Relaxed structures: amorphous Si61La34Al5 oxynitride with 56% N

A learned potential made each cell by melting and quenching, and DFT then relaxed it at 0 K.

A cell of the glass, with its volume free (Al2La14N32O26Si25), relaxed in r2SCAN+rVV10:
99
Lattice="10.9835 0 0 0 10.9835 0 0 0 10.9835" pbc="T T T"
O 4.712 7.756 0.004
N 3.665 0.886 0.105
Si 3.962 2.6 0.077
O 0.783 10.557 0.05
La 7.674 3.731 0.465
O 2.738 3.506 0.783
O 5.998 10.645 0.754
Si 7.658 10.131 0.855
Si 1.424 4.565 1.197
Si 4.913 0.834 1.302
N 5.267 2.552 1.316
N 7.417 8.493 1.4
O 10.062 7.931 1.561
O 2.074 8.351 1.629
O 0.267 3.631 1.824
La 1.944 10.843 1.985
N 8.308 0.09 2.131
N 2.468 5.611 2.087
La 5.117 8.439 2.103
Si 8.648 7.768 2.335
O 8.246 6.184 2.526
Si 2.182 7.147 2.788
N 4.441 0.284 2.87
O 7.839 3.788 3.009
La 4.053 3.955 2.969
N 10.955 10.969 3.335
N 5.766 6.08 3.401
Si 9.313 10.438 3.365
La 10.156 2.668 3.531
Si 7.294 5.275 3.705
N 3.529 7.577 3.765
N 9.01 8.723 3.8
La 6.675 1.267 3.869
N 2.621 2.328 3.948
N 0.858 7.088 3.892
Si 3.541 0.897 4.326
Si 4.597 6.518 4.567
N 2.368 10.655 4.576
O 8.897 0.365 4.683
N 0.598 4.165 4.742
Al 10.54 8.132 4.667
Si 0.72 0.038 4.921
Si 0.776 5.792 5.011
O 8.08 6.082 4.966
O 6.483 4.183 5.059
O 3.816 5.113 5.101
Si 1.632 2.868 5.268
N 4.618 1.287 5.572
N 0.51 1.579 5.698
N 6.658 10.497 5.687
O 7.713 2.04 5.816
N 0.21 9.542 5.804
N 10.394 6.548 5.944
La 2.709 8.692 5.913
N 4.939 7.361 5.985
La 7.207 8.265 5.97
Al 8.208 0.304 6.346
Si 7.23 3.488 6.304
Si 8.892 5.794 6.366
N 1.865 6.156 6.438
O 8.775 4.17 6.518
Si 5.363 0.105 6.563
Si 3.129 4.937 6.614
N 2.43 3.417 6.705
O 4.211 10.01 7.016
Si 0.439 6.439 7.394
Si 10.527 9.378 7.373
N 8.812 9.569 7.351
O 8.167 6.591 7.535
Si 4.723 7.071 7.62
N 6.506 3.309 7.835
N 4.407 5.349 7.814
La 10.532 2.751 7.889
La 3.284 1.654 7.979
O 0.278 7.972 8.03
N 8.449 1.101 8.113
N 5.67 0.665 8.189
N 10.957 5.147 8.288
O 5.937 7.93 8.3
O 3.402 7.662 8.422
Si 6.911 1.737 8.628
N 10.665 10.487 8.677
Si 5.422 4.252 8.773
O 2.334 10.426 8.837
Si 8.906 10.571 8.836
O 1.144 1.717 9.256
La 4.51 9.749 9.446
Si 1.026 0.114 9.523
N 4.21 3.378 9.585
O 6.193 5.176 9.928
Si 10.519 5.164 9.927
La 7.484 7.388 9.92
O 9.674 3.777 10.141
O 7.064 2.076 10.195
N 8.242 9.916 10.237
La 3.415 5.963 10.308
O 9.518 6.432 10.255
N 0.973 5.492 10.821
La 0.248 8.161 10.827

A cell of the glass, with its volume free (Al2La14N32O24Si24), relaxed in r2SCAN+rVV10:
96
Lattice="11.0463 0 0 0 11.0463 0 0 0 11.0463" pbc="T T T"
N 10.923 0.582 0.046
N 1.739 2.827 0.014
N 9.035 2.522 0.225
La 7.631 9.777 0.248
O 4.267 7.741 0.458
N 4.37 3.167 0.611
Si 5.884 3.938 0.844
N 9.415 5.232 0.84
Si 7.6 1.753 0.884
Si 5.739 7.119 0.861
N 2.391 0.244 1.178
Si 10.056 1.394 1.19
O 0.909 6.994 1.226
Si 2.819 3.452 1.288
N 5.587 5.534 1.457
La 2.445 8.866 1.539
La 4.755 0.948 1.595
N 8.583 0.57 1.801
N 6.748 2.817 1.944
N 2.799 5.136 1.887
O 6.391 8.065 2.085
Si 1.449 6.03 2.422
Si 9.667 5.213 2.498
Al 1.628 0.901 2.725
Si 4.342 5.458 2.654
N 10.807 1.332 2.823
N 2.467 2.58 2.828
O 0.276 5.007 2.921
N 4.419 9.589 2.974
O 9.218 6.595 3.159
O 9.174 3.881 3.294
Si 9.266 0.553 3.419
Si 5.367 8.246 3.409
O 4.594 4.048 3.506
O 1.837 7.199 3.457
Al 7.627 3.066 3.56
N 4.557 6.768 3.727
N 4.462 1.152 3.992
O 9.706 10.154 3.991
O 2.148 10.687 3.962
Si 3.722 2.691 4.074
Si 3.874 10.633 4.229
N 8.263 1.518 4.422
La 0.273 3.06 4.772
O 6.914 4.127 4.793
La 8.939 8.009 4.849
O 6.357 8.559 4.757
N 3.406 3.258 5.624
La 2.337 7.764 5.575
N 4.143 9.736 5.689
La 4.881 5.241 5.757
O 0.087 8.004 5.834
La 0.37 10.424 5.851
Si 8.62 1.744 6.105
Si 7.731 4.408 6.166
O 10.14 1.143 6.252
O 1.617 1.452 6.304
O 8.26 5.966 6.313
Si 5.606 8.757 6.275
N 9.056 3.414 6.363
O 1.055 4.65 6.376
N 8.653 9.489 6.774
Si 2.955 2.201 6.905
N 3.092 6.196 7.125
N 5.537 7.318 7.135
Si 4.183 10.551 7.278
N 7.692 1.167 7.444
O 6.565 4.311 7.361
N 4.149 1.149 7.509
La 10.27 5.248 7.489
N 5.89 10.004 7.473
Si 2.187 4.904 7.6
Si 7.539 10.492 7.66
N 2.928 9.534 7.974
N 2.746 3.37 8.214
Si 9.537 9.149 8.219
N 0.033 9.909 8.295
La 7.205 6.42 8.594
O 9.511 7.548 8.656
La 5.851 2.306 8.84
O 0.127 3.055 8.849
La 9.985 1.182 8.897
Si 1.594 9.903 9.001
La 3.631 7.478 9.056
N 1.42 5.314 9.173
N 8.388 10.068 9.194
O 9.102 4.862 9.397
O 1.901 0.419 9.51
Si 1.529 3.565 9.492
O 1.71 8.721 10.167
N 6.891 4.084 10.51
La 10.814 6.594 10.456
O 6.676 7.478 10.626
Si 8.603 4.184 10.835
N 6.575 0.811 10.936
Si 1.509 1.009 10.996

A cell of the glass, with its volume free (Al2La14N32O26Si25), relaxed in r2SCAN+rVV10:
99
Lattice="11.0533 0 0 0 11.0533 0 0 0 11.0533" pbc="T T T"
La 1.111 7.464 0.02
Al 8.766 2.145 0.09
N 8.754 4.113 0.105
Si 3.422 10.193 0.19
O 2.402 5.208 0.451
O 0.994 2.914 0.588
Si 4.014 5.071 0.622
N 4.923 3.665 0.747
N 5.036 10.307 0.712
La 0.723 0.801 1.359
Al 1.204 4.365 1.496
O 2.395 9.844 1.48
N 9.449 1.331 1.554
La 4.264 1.58 1.585
O 10.765 5.292 1.65
N 6.926 8.354 1.583
Si 9.24 4.744 1.666
O 4.608 5.939 1.882
O 8.205 6.075 1.889
Si 5.652 9.431 2.051
N 1.734 7.321 2.286
La 8.833 10.158 2.374
N 4.341 8.481 2.649
La 6.384 4.161 2.745
Si 2.627 8.711 2.658
Si 7.49 7.276 2.784
N 8.723 3.703 2.902
O 6.019 1.957 3.067
Si 9.319 2.076 3.111
N 2.125 4.565 3.072
Si 4.667 6.914 3.205
O 0.051 10.311 3.204
N 2.533 1.769 3.4
N 6.334 10.313 3.368
Si 1.841 6.169 3.616
N 10.834 2.334 3.85
N 6.241 6.638 3.833
O 8.447 8.135 3.784
Si 6.732 0.799 3.965
N 8.398 0.889 3.963
Si 2.832 3.393 4.037
N 2.272 9.252 4.249
N 3.414 6.659 4.365
Si 1.163 1.711 4.512
O 4.337 3.701 4.62
Si 0.733 9.966 4.637
N 0.595 6.177 4.776
Si 3.175 8.145 5.209
O 1.87 3.003 5.431
La 6.922 8.89 5.412
N 1.013 0.333 5.568
O 6.14 0.952 5.56
O 7.561 3.279 5.612
La 10.234 4.08 5.56
N 10.856 8.919 5.632
Si 0.543 7.378 5.898
O 4.57 8.635 5.885
La 5.986 5.018 6.063
O 8.318 5.887 6.231
O 2.103 7.824 6.434
Si 6.944 2.101 6.572
La 3.776 1.846 6.691
Si 0.431 0.593 7.208
N 10.604 2.037 7.19
Si 10.074 8.963 7.168
N 8.462 8.451 7.302
N 10.69 7.133 7.442
N 5.689 2.894 7.457
O 0.61 4.64 7.461
Si 8.798 6.774 7.493
N 7.887 1.244 7.667
O 4.62 5.88 7.73
N 10.581 10.308 8.066
N 1.793 0.899 8.181
Si 9.291 1.97 8.238
La 3.926 8.275 8.204
O 4.21 11.032 8.236
Si 0.619 5.951 8.397
O 9.052 3.6 8.629
O 3.289 3.781 8.763
Si 3.501 5.382 8.836
N 2.182 6.446 8.895
N 8.251 6.064 8.972
O 5.956 8.823 8.98
Si 2.811 0.027 9.179
La 6.428 0.09 9.282
La 1.059 3.004 9.267
La 6.222 3.783 9.675
Si 9.292 4.892 9.696
Si 9.96 10.633 9.73
N 9.815 1.312 9.78
N 10.842 5.575 9.835
N 2.733 9.417 9.876
O 8.461 9.978 10.018
O 4.495 5.762 10.21
La 7.399 7.891 10.297
N 2.997 0.764 10.724
O 7.046 1.886 10.677
O 10.868 9.97 10.927

A cell of the glass, with its volume free (Al2La13N33O25Si26), relaxed in r2SCAN+rVV10:
99
Lattice="10.9787 0 0 0 10.9787 0 0 0 10.9787" pbc="T T T"
Al 3.789 2.619 0.05
O 0.541 0.939 0.353
Si 10.252 10.913 0.415
Si 2.087 0.301 0.719
O 4.244 8.199 0.689
O 8.505 8.393 0.835
N 5.194 3.378 0.925
N 8.558 2.719 0.95
N 0.209 5.748 1.023
Si 6.244 4.701 1.073
Si 1.796 5.07 1.225
N 2.953 1.61 1.389
O 5.568 6.178 1.486
O 1.767 9.969 1.664
La 8.931 6.194 1.841
N 2.763 6.284 1.831
Si 4.204 7.143 1.921
Si 8.51 9.398 2.127
N 9.721 10.709 2.083
O 7.014 10.055 2.163
O 1.709 3.861 2.374
Si 7.908 2.84 2.473
Si 5.443 2.901 2.563
N 6.54 1.589 2.697
N 6.783 4.168 2.72
Si 2.694 2.571 2.771
O 8.887 8.326 3.283
Si 9.471 0.838 3.406
Si 6.656 0.055 3.486
N 4.528 7.689 3.492
N 4.132 3.039 3.556
N 9.024 2.495 3.686
La 0.772 9.406 3.748
O 1.838 1.834 3.949
La 0.773 5.341 4.202
O 9.441 5.674 4.183
O 2.886 9.965 4.341
N 8.199 10.975 4.31
Si 4.267 9.098 4.387
La 5.112 5.473 4.462
N 5.52 10.284 4.458
N 10.675 0.601 4.61
O 7.135 6.455 5.084
Si 0.756 1.865 5.212
N 0.649 7.509 5.243
Si 9.168 3.008 5.434
La 7.514 8.686 5.365
N 10.88 3.345 5.46
O 2.685 4.799 5.47
La 3.76 1.064 5.625
Si 8.553 5.75 5.584
Si 9.353 0.133 5.69
O 4.128 8.466 5.974
N 8.198 4.197 6.139
N 9.659 9.577 6.21
N 8.927 1.605 6.493
O 4.623 3.026 6.531
Si 10.605 8.148 6.517
N 1.569 1.427 6.601
Si 3.583 4.256 6.751
O 4.682 5.508 6.79
N 9.268 6.922 6.77
La 2.302 6.963 7.147
O 6.116 9.222 7.294
Si 4.457 9.185 7.435
N 3.813 10.701 7.706
N 0.699 8.483 7.806
La 0.334 3.279 7.981
La 6.326 4.068 8.127
N 2.601 4.188 8.097
O 7.627 0.248 8.2
Si 8.717 1.47 8.24
La 1.134 10.699 8.264
O 7.248 6.145 8.372
Si 8.615 7.035 8.425
O 3.936 8.085 8.531
Si 6.918 9.847 8.629
O 10.262 1.201 8.7
N 8.023 8.613 8.925
N 7.972 2.657 9.219
Si 4.219 0.107 9.383
Si 2.81 5.023 9.544
N 1.485 6.096 9.597
N 4.65 1.718 9.728
O 4.346 5.519 9.721
N 9.731 6.958 9.757
N 5.684 10.095 9.753
N 10.136 4.245 9.86
La 5.795 7.371 10.061
Si 10.851 5.747 10.233
Al 9.301 8.74 10.24
N 2.752 10.658 10.244
Si 8.645 3.684 10.495
O 8.832 10.798 10.614
O 10.86 9.487 10.737
La 2.056 8.253 10.814
La 6.747 1.103 10.946
O 2.518 4.061 10.929
N 7.482 5.009 10.959

A cell of the glass, with its volume free (Al2La15N33O26Si25), relaxed in r2SCAN+rVV10:
101
Lattice="11.0982 0 0 0 11.0982 0 0 0 11.0982" pbc="T T T"
O 6.268 0.353 0.006
La 9.387 4.066 0.429
Si 9.513 10.059 0.399
O 10.287 0.499 0.507
Si 6.665 7.415 0.502
Si 1.783 5.112 0.563
N 5.458 6.24 0.646
O 5.84 3.262 0.669
Si 5.191 10.52 0.826
La 1.516 10.79 0.949
N 10.593 8.916 0.968
N 5.96 8.981 1.227
Si 5.938 4.782 1.441
O 8.348 10.231 1.568
La 3.522 2.592 1.663
O 1.179 1.861 1.903
N 7.849 7.472 1.897
La 3.464 7.79 1.937
La 7.211 1.607 2.007
N 7.581 4.734 1.969
N 1.962 5.179 2.23
N 4.98 0.41 2.256
Si 7.347 9.054 2.256
N 10.143 5.608 2.461
O 9.604 2.299 2.641
Si 8.486 6.04 2.645
N 4.858 4.363 2.684
O 2.777 10.044 2.739
O 1.048 7.459 3.001
Si 0.01 1.733 3.079
Si 0.595 5.89 3.142
Si 3.42 5.043 3.27
O 0.007 0.114 3.425
La 10.555 8.937 3.648
Si 4.044 10.817 3.57
N 3.772 6.586 3.834
O 7.396 9.562 3.788
N 2.859 3.604 3.994
O 8.21 6.015 4.261
N 4.773 9.544 4.409
N 3.405 0.946 4.592
N 0.364 2.489 4.571
La 9.395 3.93 4.653
N 0.656 5.284 4.801
Si 1.432 3.754 4.998
La 5.944 5.826 4.96
Si 3.603 2.509 5.11
Si 6.313 9.446 5.137
O 7.512 2.058 5.199
O 1.269 9.033 5.366
O 9.664 8.042 5.48
La 1.248 0.277 5.735
La 3.393 8.045 5.682
N 4.983 3.236 5.842
N 6.479 7.941 5.932
N 6.72 10.641 6.238
Si 6.592 3.015 6.29
Si 7.679 0.823 6.423
N 2.49 3.26 6.375
Al 8.243 7.774 6.485
N 7.208 4.501 6.619
N 4.042 5.882 6.817
La 0.237 7.009 6.773
Si 3.896 4.224 6.903
N 9.248 0.683 7.083
N 9.686 3.63 7.136
O 0.549 1.721 7.371
O 6.902 1.917 7.51
Si 10.106 2.101 7.612
N 8.893 6.437 7.613
Si 8.505 4.726 7.734
O 8.481 9.027 7.72
O 0.155 9.638 7.783
O 2.443 8.302 8.047
Al 9.638 10.227 8.073
N 1.356 5.454 8.382
O 4.118 3.766 8.479
Si 1.563 9.555 8.641
O 4.963 0.315 8.769
La 6.613 9.679 8.826
N 2.235 11.069 8.771
La 1.815 2.89 8.967
La 3.565 6.236 9.144
O 10.176 2.014 9.328
Si 8.59 6.562 9.358
N 8.272 4.826 9.47
La 5.828 2.404 9.647
Si 3.627 0.136 9.69
Si 0.484 5.714 9.764
N 8.994 10.542 9.858
N 10.266 6.857 9.982
N 7.422 7.623 10.078
O 1.017 9.116 10.133
Si 9.357 1.06 10.333
O 3.44 1.636 10.459
N 0.508 4.333 10.801
Si 0.21 7.891 10.923
O 8.207 1.996 10.957
O 3.121 4.467 10.998
N 1.527 6.74 11.023
N 3.815 10.105 10.986

A cell of the glass, with its volume free (Al2La14N32O26Si25), relaxed in r2SCAN+rVV10:
99
Lattice="11.0624 0 0 0 11.0624 0 0 0 11.0624" pbc="T T T"
O 4.242 2.979 0.101
O 10.777 5.49 0.206
N 8.171 6.034 0.202
Si 1.134 6.377 0.449
N 9.3 3.325 0.518
Si 6.835 7.117 0.626
Si 9.31 4.977 0.849
O 2.298 5.276 0.857
Si 9.565 1.594 0.965
O 10.015 9.642 1.155
N 5.373 6.634 1.428
N 0.144 1.47 1.499
O 7.561 8.338 1.52
N 0.494 7.491 1.557
Si 4.218 2.695 1.705
N 6.646 4.042 1.705
N 1.718 10.06 1.803
N 3.059 1.372 1.912
O 4.724 10.087 1.862
N 8.271 0.985 1.992
Si 0.318 9.134 1.988
Si 1.468 0.635 2.182
Si 5.502 5.18 2.253
N 5.465 1.715 2.515
Si 4.328 0.385 2.642
N 4.03 4.206 2.568
Si 2.508 5.094 2.553
O 9.134 5.056 2.567
Si 7.637 4.392 3.008
La 8.45 9.72 3.028
Si 7.14 1.62 3.134
N 1.044 4.529 3.109
O 2.795 6.607 3.078
La 4.351 8.171 3.292
N 10.775 9.239 3.616
La 10.838 2.823 3.766
N 6.451 5.425 3.797
La 10.99 6.432 3.84
N 1.281 0.78 3.908
N 7.914 3.008 3.986
N 4.046 0.024 4.342
N 6.92 0.471 4.449
Si 0.257 10.553 4.53
O 9.964 0.322 4.996
Si 2.519 0.498 5.139
La 4.759 3.433 5.134
O 2.963 4.824 5.221
N 5.799 9.079 5.165
Si 5.538 10.771 5.221
Si 6.688 5.953 5.421
N 9.993 4.166 5.634
Al 8.346 0.512 5.708
Si 8.466 3.453 5.696
N 7.878 7.171 5.665
N 3.234 7.794 5.728
N 1.518 10.159 5.677
O 0.538 7.557 5.763
N 2.82 1.832 6.072
Si 7.139 8.621 6.144
O 7.252 4.518 6.158
Si 3.36 6.048 6.168
N 5.15 6.162 6.174
Si 1.792 8.538 6.154
O 8.237 9.864 6.203
O 8.306 2.043 6.487
Al 4.814 7.953 6.729
O 5.416 0.173 6.802
La 10.033 8.602 7.307
O 4.575 3.423 7.36
Si 3.325 2.403 7.559
La 0.204 4.713 7.641
N 2.426 5.939 7.624
N 6.41 8.361 7.629
O 1.565 8.577 7.816
O 9.887 6.626 8.399
Si 5.248 0.388 8.468
O 2.291 3.238 8.508
La 7.513 5.98 8.531
O 3.841 1.226 8.605
Si 2.401 7.359 8.585
N 4.066 7.781 8.653
O 6.531 1.191 9.046
O 8.525 3.759 9.018
Si 5.563 8.529 9.092
O 9.181 9.396 9.176
O 11.013 3.052 9.29
N 5.2 10.13 9.514
O 5.876 4.84 9.568
La 3.731 4.959 9.643
Si 9.54 2.82 9.877
O 1.852 10.779 9.968
N 1.716 7.118 10.112
N 6.618 7.836 10.183
La 1.703 1.784 10.336
N 9.212 1.212 10.361
La 7.615 10.504 10.417
La 6.717 3.025 10.56
La 9.768 7.814 10.699
La 3.116 9.399 10.909
